Relaxed crystal structures

ZrTi2Bi (Cmcm), relaxed in r2SCAN+rVV10:
{"group": "Cmcm", "cell": {"a": 3.989, "b": 20.814, "c": 3.987}, "sites": [["Zr", "4c", 0, 0.2007, 0.25], ["Ti", "4c", 0, 0.5511, 0.25], ["Ti", "4c", 0, 0.9492, 0.25], ["Bi", "4c", 0, 0.3453, 0.25]]}

NiAuBi2 (P-3m1), relaxed in r2SCAN+rVV10:
{"group": "P-3m1", "cell": {"a": 4.337, "c": 5.423}, "sites": [["Ni", "1a", 0, 0, 0], ["Au", "1b", 0, 0, 0.5], ["Bi", "2d", "1/3", "2/3", 0.2109]]}

NiAuBi2 (P-3m1), relaxed in LDA:
{"group": "P-3m1", "cell": {"a": 4.297, "c": 5.329}, "sites": [["Ni", "1a", 0, 0, 0], ["Au", "1b", 0, 0, 0.5], ["Bi", "2d", "1/3", "2/3", 0.2135]]}

La2InBi4 (P-4m2), relaxed in r2SCAN+rVV10:
{"group": "P-4m2", "cell": {"a": 4.602, "c": 10.811}, "sites": [["La", "2g", 0, 0.5, 0.2653], ["In", "1a", 0, 0, 0], ["Bi", "1c", 0.5, 0.5, 0.5], ["Bi", "1d", 0, 0, 0.5], ["Bi", "2g", 0, 0.5, 0.8256]]}

Pt2SnBi3 (R-3), relaxed in r2SCAN+rVV10:
{"group": "R-3", "cell": {"a": 9.357, "c": 11.815}, "sites": [["Pt", "3a", 0, 0, 0], ["Pt", "9e", 0.5, 0, 0], ["Sn", "6c", 0, 0, 0.3751], ["Bi", "18f", 0.9189, 0.3419, 0.207]]}

Pt2SnBi3 (P21), relaxed in r2SCAN+rVV10:
{"group": "P2_1", "cell": {"a": 6.701, "b": 6.714, "c": 6.62, "beta": 88.21}, "sites": [["Pt", "2a", -0.0074, -0.0081, 0.7509], ["Pt", "2a", 0.4986, 0.5, 0.7614], ["Sn", "2a", 0.3685, 0.3607, 0.1283], ["Bi", "2a", 0.6272, 0.6245, 0.3681], ["Bi", "2a", 0.1307, 0.6214, 0.6201], ["Bi", "2a", 0.8668, 0.365, 0.8845]]}

Pt2Bi3Sb (Pm), relaxed in r2SCAN+rVV10:
{"group": "Pm", "cell": {"a": 5.535, "b": 4.159, "c": 6.705, "beta": 91.34}, "sites": [["Pt", "1a", 0, 0, 0], ["Pt", "1b", 0.4813, 0.5, 0.4864], ["Sb", "1a", 0.2102, 0, 0.359], ["Bi", "1a", 0.7803, 0, 0.6232], ["Bi", "1b", 0.2761, 0.5, 0.8547], ["Bi", "1b", 0.7143, 0.5, 0.13]]}

ZrTi2Bi (P42/mmc), relaxed in r2SCAN+rVV10:
{"group": "P4_2/mmc", "cell": {"a": 5.464, "c": 5.396}, "sites": [["Zr", "2e", 0, 0, 0.25], ["Ti", "4k", 0.2577, 0.5, 0.5], ["Bi", "2c", 0, 0.5, 0]]}
